Relaxed structures from a DFT study of these cases:
- methoxo(methyl)bis(methylcyclopentadienyl)hafnium adsorbed on a full inhibitor layer of acetic acid (bound by AcOH → C2H3O2* + ½ H2; 7.4 per nm²) on bare W(110)
- the reaction Hf(MeCp)2Me(OMe) → C14H19HfO* + H* (by C-H scission; Hf(MeCp)2Me(OMe) = methoxo(methyl)bis(methylcyclopentadienyl)hafnium) at a full inhibitor layer of acetic acid (bound by AcOH → C2H3O2* + ½ H2; 7.4 per nm²) on bare W(110)
- the reaction Hf(MeCp)2Me(OMe) → Hf(MeCp)2(OMe)* + Me* (Hf(MeCp)2Me(OMe) = methoxo(methyl)bis(methylcyclopentadienyl)hafnium) at a full inhibitor layer of acetic acid (bound by AcOH → C2H3O2* + ½ H2; 7.4 per nm²) on bare W(110)
- the reaction [C2H3O2]* + Hf(MeCp)2Me(OMe) → Me* + [C2H3O2]Hf(MeCp)2(OMe)* (Hf(MeCp)2Me(OMe) = methoxo(methyl)bis(methylcyclopentadienyl)hafnium) at a full inhibitor layer of acetic acid (bound by AcOH → C2H3O2* + ½ H2; 7.4 per nm²) on bare W(110)
- methoxo(methyl)bis(methylcyclopentadienyl)hafnium adsorbed on a full inhibitor layer of acetic acid (bound by AcOH → C2H3O2* + ½ H2; 7.4 per nm²), less one molecule per cell, on bare W(110)
- the reaction Hf(MeCp)2Me(OMe) → C14H19HfO* + H* (by C-H scission; Hf(MeCp)2Me(OMe) = methoxo(methyl)bis(methylcyclopentadienyl)hafnium) at a full inhibitor layer of acetic acid (bound by AcOH → C2H3O2* + ½ H2; 7.4 per nm²), less one molecule per cell, on bare W(110)
- the reaction Hf(MeCp)2Me(OMe) → Hf(MeCp)2(OMe)* + Me* (Hf(MeCp)2Me(OMe) = methoxo(methyl)bis(methylcyclopentadienyl)hafnium) at a full inhibitor layer of acetic acid (bound by AcOH → C2H3O2* + ½ H2; 7.4 per nm²), less one molecule per cell, on bare W(110)
- the reaction [C2H3O2]* + Hf(MeCp)2Me(OMe) → Me* + [C2H3O2]Hf(MeCp)2(OMe)* (Hf(MeCp)2Me(OMe) = methoxo(methyl)bis(methylcyclopentadienyl)hafnium) at a full inhibitor layer of acetic acid (bound by AcOH → C2H3O2* + ½ H2; 7.4 per nm²), less one molecule per cell, on bare W(110)

They can include metastable forms and reference structures, such as a clean host or a free molecule. Learned potentials proposed many of the starting structures, and made any amorphous part.

A slab (C36H53HfO23W84), relaxed in r2SCAN+rVV10 with the first 42 atoms held:
197
Lattice="12.9382 0 0 -5.9863 11.47 0 0 0 30" pbc="T T F"
W 3.862 0.273 6
W 11.586 0.819 6
W 6.373 1.365 6
W 1.159 1.912 6
W 8.883 2.458 6
W 3.669 3.004 6
W -1.545 3.55 6
W 6.179 4.096 6
W 0.965 4.643 6
W 8.69 5.189 6
W 3.476 5.735 6
W -1.738 6.281 6
W 5.986 6.827 6
W 0.772 7.374 6
W 8.497 7.92 6
W 3.283 8.466 6
W -1.931 9.012 6
W 5.793 9.558 6
W 0.579 10.104 6
W -4.635 10.651 6
W 3.09 11.197 6
W 0 0 8.235
W 7.724 0.546 8.235
W 2.51 1.092 8.235
W 10.235 1.639 8.235
W 5.021 2.185 8.235
W -0.193 2.731 8.235
W 7.531 3.277 8.235
W 2.317 3.823 8.235
W 10.042 4.37 8.235
W 4.828 4.916 8.235
W -0.386 5.462 8.235
W 7.338 6.008 8.235
W 2.124 6.554 8.235
W -3.09 7.101 8.235
W 4.635 7.647 8.235
W -0.579 8.193 8.235
W 7.145 8.739 8.235
W 1.931 9.285 8.235
W -3.283 9.832 8.235
W 4.441 10.378 8.235
W -0.772 10.924 8.235
W -1.553 3.552 10.449
W -1.927 9.011 10.449
W 3.857 0.274 10.466
W 11.586 0.814 10.457
W 6.369 1.365 10.481
W 1.159 1.917 10.459
W 8.881 2.455 10.458
W 3.673 3.013 10.47
W 6.171 4.092 10.478
W 0.974 4.64 10.463
W 8.68 5.191 10.457
W 3.483 5.731 10.471
W -1.729 6.286 10.454
W 5.977 6.824 10.473
W 0.777 7.371 10.477
W 8.5 7.92 10.454
W 3.282 8.463 10.467
W 5.796 9.563 10.472
W 0.578 10.106 10.462
W -4.628 10.652 10.459
W 3.089 11.195 10.454
W -0.214 2.733 12.632
W 10.038 4.368 12.636
W -3.093 7.12 12.65
W 12.921 0.023 12.659
W 7.727 0.525 12.678
W 2.528 1.08 12.669
W 10.194 1.66 12.663
W 5.022 2.181 12.692
W 7.512 3.27 12.671
W 2.295 3.831 12.69
W -0.397 5.472 12.651
W 7.362 5.982 12.658
W 2.142 6.545 12.684
W 4.665 7.655 12.673
W -0.58 8.184 12.684
W 7.153 8.762 12.651
W 1.968 9.26 12.661
W -3.289 9.826 12.675
W 4.439 10.406 12.675
W -0.755 10.889 12.657
W 4.812 4.93 12.782
O 12.703 0.014 14.732
O 2.498 0.817 14.747
O 10.148 1.95 14.741
O -0.116 2.841 14.703
O 7.329 3.122 14.739
O 1.957 3.635 14.735
O 9.979 4.168 14.708
O -0.425 5.668 14.715
O 7.654 6.07 14.704
O -3.259 6.98 14.704
O 6.967 8.69 14.717
O 2.049 9.026 14.731
O -3.296 10.064 14.733
O -0.542 10.896 14.722
O 7.509 0.265 14.757
O 5.279 2.252 14.772
O 4.837 5.004 14.754
O 2.247 6.811 14.777
O -0.618 7.888 14.764
O 4.905 7.858 14.763
O 4.64 10.678 14.751
C 10.005 3.063 15.324
C 0.914 3.229 15.323
C 8.661 6.526 15.311
C -0.585 6.76 15.338
C 2.258 7.942 15.349
C 5.929 8.319 15.347
C -3.413 11.168 15.337
C 0.529 11.195 15.328
C 5.633 11.21 15.33
C 6.325 2.661 15.362
C 4.856 5.099 16.053
H 3.567 3.465 16.454
H 2.788 5.026 16.456
O 5.765 5.613 16.691
C 11.519 0.12 16.772
H 11.639 1.199 16.827
C 9.843 3.111 16.81
C 0.87 3.194 16.821
C 3.687 4.5 16.769
C 8.678 6.584 16.802
C -0.714 6.67 16.823
C 2.539 8.019 16.818
C 5.929 8.481 16.832
C 0.596 10.844 16.779
C -3.475 11.156 16.829
C 6.412 2.577 16.853
H 0.393 9.776 16.867
H 2.955 8.997 17.047
H 7.251 1.936 17.121
H 9.028 3.792 17.051
H -1.392 5.853 17.068
H 3.231 7.233 17.112
H 8.826 7.628 17.091
H 6.851 8.967 17.141
H 5.075 9.079 17.137
H 1.627 0.235 17.155
H 3.387 0.19 17.248
H 9.636 2.125 17.216
H 1.708 2.613 17.205
H -0.065 2.755 17.154
H 0.958 4.202 17.227
H 9.532 6.025 17.179
H 7.751 6.196 17.212
H -3.511 10.133 17.198
H 1.574 11.071 17.197
H 4.565 11.312 17.184
H 5.494 2.176 17.272
H 10.755 3.506 17.267
H 6.598 3.569 17.263
H 0.253 6.416 17.261
H 5.841 7.503 17.301
H -1.076 7.6 17.252
H -0.178 11.372 17.337
H 1.619 7.908 17.395
H 6.333 11.137 17.357
H 3.839 4.578 17.845
H -1.5 9.603 18.351
H 3.505 2.14 18.53
H 7.688 9.853 19.081
H 1.092 1.039 19.299
H -3.444 8.034 19.336
C -1.576 9.252 19.369
C 3.756 2.045 19.594
H 1.338 9.864 19.733
H 4.685 2.601 19.764
H 0.363 11.337 19.797
O 3.925 0.706 19.943
C -2.614 8.443 19.892
C -5.162 10.412 20
C 0.984 0.341 20.116
H 2.959 2.531 20.173
C 0.566 10.39 20.303
C -0.673 9.565 20.415
Hf -2.887 10.712 20.93
C -2.364 8.26 21.271
C 7.713 9.875 21.314
H 0.975 10.613 21.289
C 1.055 0.657 21.488
H 7.57 8.834 21.564
C -1.174 8.954 21.589
H 1.21 1.641 21.908
H -2.974 7.696 21.961
C -5.088 10.932 22.24
H -0.719 9.017 22.566
H 4.931 0.064 22.885
C -2.141 11.399 22.941
H 3.412 0.9 23.203
C -5.207 10.828 23.723
H -2.337 10.721 23.777
H 6.688 10.951 24.025
H -4.871 9.856 24.086
H 1.365 0.127 24.226

A slab (C36H53HfO23W84), relaxed in r2SCAN+rVV10 with the first 42 atoms held:
197
Lattice="12.9382 0 0 -5.9863 11.47 0 0 0 30" pbc="T T F"
W 3.862 0.273 6
W 11.586 0.819 6
W 6.373 1.365 6
W 1.159 1.912 6
W 8.883 2.458 6
W 3.669 3.004 6
W -1.545 3.55 6
W 6.179 4.096 6
W 0.965 4.643 6
W 8.69 5.189 6
W 3.476 5.735 6
W -1.738 6.281 6
W 5.986 6.827 6
W 0.772 7.374 6
W 8.497 7.92 6
W 3.283 8.466 6
W -1.931 9.012 6
W 5.793 9.558 6
W 0.579 10.104 6
W -4.635 10.651 6
W 3.09 11.197 6
W 0 0 8.235
W 7.724 0.546 8.235
W 2.51 1.092 8.235
W 10.235 1.639 8.235
W 5.021 2.185 8.235
W -0.193 2.731 8.235
W 7.531 3.277 8.235
W 2.317 3.823 8.235
W 10.042 4.37 8.235
W 4.828 4.916 8.235
W -0.386 5.462 8.235
W 7.338 6.008 8.235
W 2.124 6.554 8.235
W -3.09 7.101 8.235
W 4.635 7.647 8.235
W -0.579 8.193 8.235
W 7.145 8.739 8.235
W 1.931 9.285 8.235
W -3.283 9.832 8.235
W 4.441 10.378 8.235
W -0.772 10.924 8.235
W -1.553 3.552 10.449
W -1.927 9.011 10.448
W 3.857 0.274 10.466
W 11.586 0.814 10.458
W 6.369 1.365 10.481
W 1.159 1.917 10.46
W 8.881 2.456 10.459
W 3.673 3.013 10.47
W 6.171 4.092 10.478
W 0.974 4.64 10.463
W 8.68 5.191 10.457
W 3.483 5.732 10.47
W -1.728 6.285 10.454
W 5.976 6.824 10.474
W 0.777 7.371 10.478
W 8.5 7.92 10.454
W 3.282 8.463 10.468
W 5.796 9.564 10.472
W 0.578 10.106 10.462
W -4.628 10.652 10.459
W 3.089 11.195 10.454
W -0.214 2.734 12.632
W 10.037 4.369 12.637
W -3.093 7.119 12.65
W 12.922 0.023 12.659
W 7.728 0.525 12.677
W 2.529 1.079 12.669
W 10.195 1.661 12.663
W 5.021 2.181 12.691
W 7.511 3.271 12.671
W 2.297 3.832 12.689
W -0.397 5.47 12.651
W 7.362 5.982 12.659
W 2.143 6.545 12.683
W 4.665 7.655 12.674
W -0.58 8.184 12.684
W 7.154 8.762 12.652
W 1.968 9.26 12.661
W -3.289 9.825 12.674
W 4.439 10.405 12.674
W -0.755 10.888 12.657
W 4.812 4.93 12.783
O 12.702 0.016 14.732
O 2.502 0.814 14.746
O 10.148 1.95 14.741
O -0.115 2.84 14.703
O 7.327 3.122 14.74
O 1.959 3.63 14.734
O 9.979 4.168 14.708
O -0.424 5.669 14.714
O 7.655 6.071 14.705
O -3.259 6.982 14.705
O 6.965 8.691 14.72
O 2.05 9.025 14.731
O -3.29 10.062 14.731
O -0.54 10.898 14.722
O 7.512 0.266 14.755
O 5.277 2.252 14.771
O 4.84 5.006 14.755
O 2.247 6.81 14.775
O -0.617 7.888 14.764
O 4.904 7.858 14.762
O 4.64 10.677 14.75
C 10.005 3.064 15.324
C 0.918 3.222 15.323
C 8.66 6.53 15.312
C -0.581 6.761 15.337
C 2.258 7.941 15.349
C 5.927 8.318 15.348
C -3.404 11.166 15.336
C 0.532 11.196 15.327
C 5.632 11.211 15.329
C 6.324 2.66 15.362
C 4.857 5.1 16.054
H 2.788 5.035 16.447
H 3.562 3.472 16.458
O 5.768 5.609 16.693
C 11.517 0.122 16.771
H 11.64 1.201 16.825
C 9.844 3.113 16.81
C 0.882 3.167 16.82
C 3.684 4.508 16.768
C 8.676 6.595 16.803
C -0.706 6.669 16.823
C 2.535 8.015 16.818
C 5.922 8.479 16.834
C 0.601 10.846 16.778
C -3.458 11.154 16.828
C 6.409 2.575 16.853
H 0.408 9.776 16.865
H 9.021 3.784 17.049
H 7.25 1.938 17.122
H -1.419 5.883 17.067
H 3.233 7.233 17.11
H 8.866 7.632 17.089
H 6.853 8.945 17.149
H 2.944 8.996 17.052
H 5.081 9.098 17.133
H 1.613 0.181 17.152
H 3.373 0.241 17.241
H 9.648 2.126 17.219
H 1.699 2.543 17.184
H -0.067 2.76 17.153
H 1.017 4.162 17.244
H 9.506 6.002 17.183
H 7.735 6.24 17.211
H -3.437 10.132 17.2
H 1.577 11.081 17.196
H 4.561 11.317 17.181
H 5.491 2.17 17.271
H 10.751 3.52 17.265
H 6.59 3.569 17.264
H 0.252 6.37 17.253
H 5.81 7.504 17.303
H -1.024 7.612 17.26
H -0.178 11.368 17.335
H 1.615 7.892 17.393
H 6.328 11.137 17.356
H 3.831 4.59 17.844
H -1.455 9.625 18.347
H 3.478 2.162 18.596
H 7.676 9.867 19
H 1.136 1.042 19.288
H -3.39 8.031 19.304
C -1.536 9.265 19.361
C 3.771 2.047 19.647
H 1.369 9.901 19.749
H 4.71 2.594 19.788
H 0.377 11.362 19.809
C -2.57 8.444 19.872
C -5.166 10.401 19.934
O 3.943 0.701 19.969
C 1.006 0.327 20.087
H 3.002 2.53 20.266
C 0.589 10.418 20.315
C -0.642 9.578 20.415
H 7.697 7.707 20.782
Hf -2.884 10.693 20.923
C 7.668 9.816 21.226
C -2.327 8.254 21.252
H 0.986 10.644 21.305
C 1.073 0.605 21.464
H 6.206 8.291 21.506
C 7.294 8.4 21.521
C -1.145 8.956 21.582
H 1.255 1.57 21.912
H -2.936 7.679 21.934
C -5.086 10.853 22.165
H 7.641 8.091 22.508
H -0.699 9.018 22.563
H 4.867 0.007 22.984
C -2.206 11.337 22.974
H 3.326 0.824 23.25
H -5.085 10.737 23.239
H -2.445 10.629 23.775

A slab (C34H50HfO21W84), relaxed in r2SCAN+rVV10 with the first 42 atoms held:
190
Lattice="12.9382 0 0 -5.9863 11.47 0 0 0 30" pbc="T T F"
W 3.862 0.273 6
W 11.586 0.819 6
W 6.373 1.365 6
W 1.159 1.912 6
W 8.883 2.458 6
W 3.669 3.004 6
W -1.545 3.55 6
W 6.179 4.096 6
W 0.965 4.643 6
W 8.69 5.189 6
W 3.476 5.735 6
W -1.738 6.281 6
W 5.986 6.827 6
W 0.772 7.374 6
W 8.497 7.92 6
W 3.283 8.466 6
W -1.931 9.012 6
W 5.793 9.558 6
W 0.579 10.104 6
W -4.635 10.651 6
W 3.09 11.197 6
W 0 0 8.235
W 7.724 0.546 8.235
W 2.51 1.092 8.235
W 10.235 1.639 8.235
W 5.021 2.185 8.235
W -0.193 2.731 8.235
W 7.531 3.277 8.235
W 2.317 3.823 8.235
W 10.042 4.37 8.235
W 4.828 4.916 8.235
W -0.386 5.462 8.235
W 7.338 6.008 8.235
W 2.124 6.554 8.235
W -3.09 7.101 8.235
W 4.635 7.647 8.235
W -0.579 8.193 8.235
W 7.145 8.739 8.235
W 1.931 9.285 8.235
W -3.283 9.832 8.235
W 4.441 10.378 8.235
W -0.772 10.924 8.235
W 5.973 6.813 10.449
W 3.859 0.272 10.469
W 11.594 0.813 10.47
W 6.374 1.365 10.482
W 1.154 1.918 10.469
W 8.886 2.456 10.463
W 3.671 3.007 10.453
W -1.553 3.549 10.466
W 6.18 4.088 10.466
W 0.965 4.642 10.466
W 8.685 5.19 10.463
W 3.477 5.737 10.466
W -1.74 6.288 10.471
W 0.769 7.371 10.479
W 8.497 7.923 10.466
W 3.278 8.465 10.461
W -1.931 9.015 10.462
W 5.803 9.56 10.464
W 0.575 10.108 10.466
W -4.619 10.669 10.46
W 3.093 11.192 10.452
W 7.162 8.75 12.549
W 7.343 6.01 12.649
W 7.742 0.535 12.677
W 2.52 1.089 12.662
W 10.222 1.639 12.664
W 5.013 2.202 12.681
W -0.177 2.726 12.67
W 7.513 3.286 12.676
W 2.317 3.845 12.677
W 10.042 4.348 12.666
W 4.808 4.933 12.678
W -0.412 5.471 12.668
W 2.116 6.555 12.674
W -3.114 7.118 12.685
W 4.682 7.65 12.66
W -0.597 8.191 12.69
W 1.953 9.265 12.658
W -3.292 9.834 12.708
W 4.45 10.36 12.674
W -0.75 10.903 12.666
W 6.939 11.466 12.697
O 2.524 0.89 14.727
O 10.293 1.861 14.736
O 0.053 2.87 14.749
O 2.111 3.732 14.738
O 4.87 5.22 14.747
O -0.445 5.684 14.744
O 7.53 6.155 14.732
O 1.979 9.047 14.727
O 4.593 10.493 14.729
O -0.514 10.968 14.735
O 7.537 0.34 14.76
O 5.227 2.37 14.761
O 7.295 3.21 14.759
O 10.062 4.076 14.755
O 2.161 6.826 14.774
O -3.296 6.856 14.781
O 4.819 7.453 14.765
O -0.658 7.905 14.773
O -3.212 10.144 14.792
O 6.673 11.295 14.812
C 10.233 2.97 15.343
C 1.093 3.289 15.34
C 8.624 6.358 15.34
C 2.138 7.957 15.346
C -3.234 11.279 15.349
C 0.548 11.299 15.34
C 6.243 2.833 15.356
C 4.891 6.331 15.351
C -0.604 6.78 15.353
C 5.587 10.947 15.366
H 7.17 8.434 16.723
C 6.223 2.938 16.85
C 10.385 2.939 16.832
C 1.119 3.232 16.833
H 8.523 4.844 16.774
C 8.685 5.921 16.766
C 5.037 6.3 16.84
C -0.705 6.726 16.846
C 2.335 8.049 16.827
H -4.036 8.736 16.806
C 0.598 11.052 16.816
C -2.934 11.406 16.808
H 3.761 0.756 16.931
C 5.418 11.044 16.85
H 3.19 8.704 17.011
H 0.147 10.079 17.011
H 10.464 0.087 17.051
H 0.943 2.201 17.145
H 11.232 2.303 17.082
H 6.426 3.966 17.141
H -1.342 5.891 17.131
H 6.028 5.92 17.079
H 5.256 2.634 17.247
H 2.081 3.574 17.21
H 0.315 3.845 17.243
H 10.536 3.935 17.236
H 9.644 6.156 17.212
H -1.102 7.663 17.238
H -5.181 10.017 17.176
H -2.513 10.479 17.189
H 1.624 11.08 17.177
H 12.234 0.087 17.332
H 5.989 0.324 17.35
H 7.015 2.318 17.273
H 9.49 2.5 17.282
H 4.309 5.611 17.271
H 0.28 6.538 17.275
H 2.508 7.072 17.266
H 4.931 7.289 17.275
H 1.469 8.514 17.293
C 7.95 8.953 17.29
H 5.34 10.037 17.267
H 2.152 0.182 17.375
H 7.902 6.386 17.357
C 7.945 8.528 18.723
H -2.928 7.763 19.013
H -0.465 1.648 19.083
H -1.581 10.027 19.144
C -3.91 7.943 19.427
H 5.884 9.006 19.414
O 0.64 0.002 19.619
H 3.464 1.037 19.572
H 1.206 1.994 19.565
C 6.849 8.569 19.623
C 0.336 1.356 19.774
C -1.939 10.417 20.084
C 3.575 0.264 20.319
Hf -4.339 10.115 20.608
C 8.599 7.605 20.733
H -0.007 1.572 20.794
C 7.248 7.997 20.853
C -1.965 9.725 21.32
H 9.196 7.143 21.505
H -1.665 8.701 21.479
C 3.238 0.386 21.683
H 6.633 7.891 21.732
H 2.152 2.246 21.769
H 6.345 10.322 22.261
C -2.484 10.601 22.294
C 2.798 1.626 22.39
C 7.409 10.445 22.489
H 3.668 2.231 22.662
H 0.594 0.001 22.848
H 2.263 1.391 23.309
H 7.64 9.781 23.327
H -2.652 10.37 23.335

A slab (C34H50HfO21W84), relaxed in r2SCAN+rVV10 with the first 42 atoms held:
190
Lattice="12.9382 0 0 -5.9863 11.47 0 0 0 30" pbc="T T F"
W 3.862 0.273 6
W 11.586 0.819 6
W 6.373 1.365 6
W 1.159 1.912 6
W 8.883 2.458 6
W 3.669 3.004 6
W -1.545 3.55 6
W 6.179 4.096 6
W 0.965 4.643 6
W 8.69 5.189 6
W 3.476 5.735 6
W -1.738 6.281 6
W 5.986 6.827 6
W 0.772 7.374 6
W 8.497 7.92 6
W 3.283 8.466 6
W -1.931 9.012 6
W 5.793 9.558 6
W 0.579 10.104 6
W -4.635 10.651 6
W 3.09 11.197 6
W 0 0 8.235
W 7.724 0.546 8.235
W 2.51 1.092 8.235
W 10.235 1.639 8.235
W 5.021 2.185 8.235
W -0.193 2.731 8.235
W 7.531 3.277 8.235
W 2.317 3.823 8.235
W 10.042 4.37 8.235
W 4.828 4.916 8.235
W -0.386 5.462 8.235
W 7.338 6.008 8.235
W 2.124 6.554 8.235
W -3.09 7.101 8.235
W 4.635 7.647 8.235
W -0.579 8.193 8.235
W 7.145 8.739 8.235
W 1.931 9.285 8.235
W -3.283 9.832 8.235
W 4.441 10.378 8.235
W -0.772 10.924 8.235
W 3.858 0.274 10.471
W 11.591 0.816 10.469
W 6.373 1.365 10.484
W 1.158 1.919 10.473
W 8.888 2.457 10.465
W 3.67 3.004 10.46
W -1.551 3.548 10.466
W 6.178 4.087 10.467
W 0.968 4.638 10.468
W 8.684 5.19 10.461
W 3.477 5.734 10.468
W -1.735 6.283 10.463
W 5.973 6.812 10.451
W 0.772 7.37 10.48
W 8.494 7.922 10.456
W 3.278 8.465 10.464
W -1.927 9.014 10.453
W 5.798 9.561 10.463
W 0.577 10.109 10.467
W -4.62 10.672 10.454
W 3.093 11.193 10.457
W 7.152 8.748 12.534
W 12.929 0 12.677
W 7.737 0.535 12.68
W 2.531 1.082 12.685
W 10.219 1.648 12.674
W 5.012 2.198 12.691
W -0.181 2.724 12.679
W 7.512 3.294 12.669
W 2.315 3.835 12.69
W 10.036 4.36 12.669
W 4.81 4.934 12.679
W -0.414 5.468 12.664
W 7.345 6.012 12.655
W 2.116 6.552 12.673
W -3.109 7.112 12.652
W 4.675 7.653 12.664
W -0.591 8.192 12.683
W 1.957 9.268 12.668
W -3.292 9.829 12.679
W 4.448 10.367 12.682
W -0.757 10.901 12.668
O 10.234 1.899 14.749
O 7.305 3.232 14.739
O -0.472 5.68 14.734
O -3.296 7.007 14.732
O 1.97 9.032 14.742
O -0.544 10.974 14.735
O 7.509 0.35 14.759
O 2.492 0.803 14.767
O 5.241 2.391 14.774
O 0.031 2.871 14.763
O 2.093 3.725 14.754
O 9.99 4.117 14.754
O 4.885 5.227 14.751
O 7.532 6.294 14.757
O 2.138 6.809 14.768
O 4.794 7.459 14.767
O -0.666 7.901 14.766
O -3.322 10.047 14.754
O 4.618 10.514 14.753
O 6.717 11.271 14.774
C 10.086 3.005 15.348
C 8.573 6.72 15.338
C -0.655 6.774 15.344
C 0.511 11.33 15.34
C 6.257 2.874 15.353
C 1.058 3.318 15.354
C 4.884 6.339 15.354
C 2.095 7.933 15.353
C 5.644 10.93 15.359
C -3.426 11.155 15.356
C 6.257 3.03 16.841
C 10.035 2.976 16.843
C 1.041 3.368 16.85
C 5.018 6.311 16.845
C -0.875 6.696 16.822
C 8.51 6.968 16.815
C 2.208 7.988 16.845
C 0.535 11.133 16.821
C 5.608 10.992 16.854
C -3.476 11.14 16.85
H -1.685 5.989 17.011
H 7.631 7.577 17.033
H 0.278 10.094 17.024
H 6.72 3.982 17.098
H 6.002 5.917 17.095
H -3.529 7.48 17.146
H 3.011 8.678 17.108
H 1.604 0.177 17.187
H 12.049 0.451 17.197
H 9.445 2.121 17.173
H 0.975 2.352 17.247
H 11.05 2.853 17.229
H 5.246 2.979 17.236
H 1.946 3.843 17.224
H 0.161 3.919 17.184
H 9.616 3.901 17.234
H -1.125 7.671 17.235
H -3.464 10.116 17.22
H 4.581 10.922 17.21
H 1.517 11.359 17.232
H 3.363 0.215 17.259
H 5.761 0.283 17.3
H 6.865 2.245 17.294
H 4.277 5.632 17.271
H 0.018 6.309 17.315
H 2.402 7.003 17.26
H 4.91 7.306 17.268
H 1.286 8.38 17.275
H 6.188 10.161 17.264
H 8.402 6.026 17.36
H 3.484 2.135 18.358
H -1.4 9.832 18.44
H 7.664 9.171 18.782
C 3.386 2.063 19.447
H -3.211 8.133 19.438
C -1.419 9.452 19.449
H 0.704 0.45 19.488
H 2.354 2.338 19.705
H 6.176 9.034 19.715
H 1.455 10.239 19.744
C 7.267 9.02 19.788
H 6.379 0.174 19.853
O 3.719 0.785 19.888
H 4.056 2.806 19.898
C -2.4 8.586 19.986
H 7.559 8.024 20.124
C 0.669 10.708 20.343
C -0.512 9.803 20.475
C -5.133 11.467 20.459
C -5.205 10.08 20.732
Hf -2.783 10.802 21.078
H 1.091 10.945 21.32
C -2.096 8.383 21.355
C 1.173 0.677 21.656
C -0.942 9.14 21.653
H 1.327 1.74 21.765
H -2.649 7.766 22.046
C -4.915 9.912 22.112
H 8.036 8.968 22.636
H -0.464 9.216 22.618
H 5.264 0.382 22.704
C -4.682 11.184 22.681
C 4.197 0.224 22.895
H 3.757 1.204 23.112
H -4.426 11.383 23.708
H -1.867 11.1 23.811

A slab (C20H30O20W84), relaxed in r2SCAN+rVV10 with the first 42 atoms held:
154
Lattice="12.9382 0 0 -5.9863 11.47 0 0 0 25" pbc="T T F"
W 3.862 0.273 6
W 11.586 0.819 6
W 6.373 1.365 6
W 1.159 1.912 6
W 8.883 2.458 6
W 3.669 3.004 6
W -1.545 3.55 6
W 6.179 4.096 6
W 0.965 4.643 6
W 8.69 5.189 6
W 3.476 5.735 6
W -1.738 6.281 6
W 5.986 6.827 6
W 0.772 7.374 6
W 8.497 7.92 6
W 3.283 8.466 6
W -1.931 9.012 6
W 5.793 9.558 6
W 0.579 10.104 6
W -4.635 10.651 6
W 3.09 11.197 6
W 0 0 8.235
W 7.724 0.546 8.235
W 2.51 1.092 8.235
W 10.235 1.639 8.235
W 5.021 2.185 8.235
W -0.193 2.731 8.235
W 7.531 3.277 8.235
W 2.317 3.823 8.235
W 10.042 4.37 8.235
W 4.828 4.916 8.235
W -0.386 5.462 8.235
W 7.338 6.008 8.235
W 2.124 6.554 8.235
W -3.09 7.101 8.235
W 4.635 7.647 8.235
W -0.579 8.193 8.235
W 7.145 8.739 8.235
W 1.931 9.285 8.235
W -3.283 9.832 8.235
W 4.441 10.378 8.235
W -0.772 10.924 8.235
W 3.859 0.273 10.468
W 11.59 0.816 10.47
W 6.374 1.365 10.484
W 1.156 1.919 10.472
W 8.887 2.456 10.466
W 3.671 3.005 10.459
W -1.553 3.548 10.467
W 6.178 4.088 10.467
W 0.968 4.639 10.468
W 8.684 5.19 10.462
W 3.477 5.734 10.467
W -1.736 6.283 10.464
W 5.973 6.812 10.451
W 0.772 7.369 10.479
W 8.495 7.923 10.458
W 3.278 8.466 10.463
W -1.928 9.013 10.454
W 5.798 9.561 10.463
W 0.578 10.109 10.465
W -4.62 10.671 10.455
W 3.093 11.194 10.458
W 7.154 8.749 12.536
W 7.735 0.534 12.686
W 2.53 1.08 12.676
W 10.218 1.647 12.677
W 5.013 2.199 12.688
W -0.18 2.724 12.676
W 7.511 3.293 12.672
W 2.317 3.839 12.69
W 10.035 4.36 12.67
W 4.81 4.934 12.678
W -0.413 5.467 12.666
W 7.346 6.012 12.656
W 2.117 6.55 12.673
W -3.109 7.114 12.656
W 4.676 7.653 12.663
W -0.591 8.19 12.681
W 1.957 9.269 12.665
W -3.293 9.83 12.685
W 4.449 10.368 12.684
W -0.755 10.902 12.662
W 6.942 11.467 12.681
O 7.301 3.226 14.744
O 4.885 5.225 14.75
O -0.468 5.68 14.739
O -3.297 7.01 14.737
O 1.97 9.034 14.737
O -0.554 10.964 14.728
O 7.497 0.338 14.774
O 2.519 0.822 14.753
O 10.238 1.9 14.75
O 5.236 2.382 14.772
O 0.04 2.85 14.76
O 2.102 3.705 14.754
O 9.994 4.118 14.756
O 7.532 6.299 14.758
O 2.141 6.811 14.767
O 4.795 7.457 14.765
O -0.662 7.902 14.766
O -3.295 10.067 14.764
O 4.625 10.505 14.755
O 6.724 11.26 14.777
C 10.098 3.006 15.35
C 8.572 6.722 15.342
C -0.649 6.776 15.344
C 2.1 7.936 15.348
C 0.497 11.311 15.344
C 6.254 2.858 15.354
C 1.082 3.261 15.353
C 4.884 6.337 15.352
C 5.655 10.907 15.362
C -3.354 11.184 15.356
C 6.256 2.993 16.844
C 10.077 2.984 16.845
C 1.099 3.218 16.849
C 5.014 6.308 16.843
C -0.861 6.702 16.825
C 8.507 6.959 16.821
C 2.221 7.999 16.839
C 0.496 11.106 16.826
C 5.628 10.934 16.859
C -3.314 11.195 16.851
H -1.665 5.991 17.021
H 7.648 7.595 17.041
H 0.117 10.105 17.031
H 6.616 3.986 17.108
H 6.002 5.925 17.094
H 3.052 8.66 17.09
H 12.062 0.39 17.221
H 3.081 0.669 17.208
H 9.566 2.088 17.195
H 0.804 2.223 17.187
H 11.108 2.951 17.209
H 2.091 3.46 17.223
H 0.374 3.936 17.238
H 9.594 3.878 17.236
H -3.523 7.44 17.17
H -1.115 7.679 17.231
H 6.219 10.1 17.248
H -2.724 10.355 17.214
H 4.605 10.846 17.218
H -4.334 11.091 17.232
H 1.494 11.231 17.241
H 5.792 0.339 17.295
H 6.957 2.276 17.274
H 5.261 2.832 17.253
H 4.278 5.622 17.265
H 0.04 6.324 17.31
H 2.382 7.012 17.262
H 4.899 7.301 17.269
H 1.319 8.436 17.265
H 8.362 6.015 17.351
